Computed properties of In2Al3GaSe6 (Cm)

This crystal was derived from InGa2Te3 (C2/m; itself a constructed crystal) by replacing Te by Se, then replacing 75% of the Ga by Al in an ordered pattern.

How was it computed?
The geometry is from HSE06+D3 (VASP, 450 eV cutoff) under symmetry constraints. Values from r2SCAN+D3(BJ) (VASP) follow a separate relaxation.

Computing times, on virtual CPUs of a shared Intel Xeon server
Method | k-points | One run
HSE06+D3 (VASP) | 3×3×2 | 4.7 min on 12 CPUs
r2SCAN+D3(BJ) (VASP) | 6×6×3 | 5.6 min on 2 CPUs
MGGAC (VASP) | 6×6×3 | 15 min on 2 CPUs
One run is the wall time to compute the 12-atom cell from scratch, at fixed geometry with those k-points, plus any analysis of its bands, orbitals and charges, which differs between methods. Semilocal runs correct the energies, forces and stresses of HSE06+D3 (VASP) for a coarse k-mesh, and a single run's time leaves them out.

HSE06+D3 (VASP): In tests on layered crystals, this functional mostly had a layer's own lattice within 1%, but put the layers 2 to 3% too far apart. The HSE06+D3 k-mesh is coarse, which can put its gap about 0.1 eV off.

What does the calculation predict?
Band gap (eV): HSE06+D3 gives 2.04, r2SCAN+D3(BJ) gives 1.66
Formation energy (eV/atom): r2SCAN+D3(BJ) gives −0.719
Volume per atom (Å³): HSE06+D3 gives 27.07, r2SCAN+D3(BJ) gives 26.54

In HSE06+D3 the gap is direct. The machine-learned potential PET-OMAD-S+D3(BJ) disagrees on the volume per atom, giving 24.37 Å³. Rev-vdW-DF2 in the program VASP disagrees on the band gap, giving 1.10 eV.

What is known of its stability?
At 0 K, the machine-learned potential PET-OMAD-S+D3(BJ) finds no imaginary vibration in a supercell of 24 atoms. Its HSE06+D3 energy of mixing from InGa2Se3 and InAl2Se3 in the C2/m structure is −8 meV/atom.

Where are the atoms?
The crystal is monoclinic, Cm (No. 8), with a = 17.294 Å, b = 3.830 Å, c = 10.279 Å, β = 107.4°. Its sites are Al 2a (0.2526, 0, 0.2820), 2a (0.7474, 0, 0.7178), 2a (0.4331, 0, 0.9025); Ga 2a (0.5633, 0, 0.0915); In 2a (0.1484, 0, 0.4254), 2a (0.8508, 0, 0.5734); Se 2a (0.1520, 0, 0.0633), 2a (0.8505, 0, 0.9381), 2a (0.1581, 0, 0.6924), 2a (0.8431, 0, 0.3102), 2a (0.4576, 0, 0.6832), 2a (0.5430, 0, 0.3202).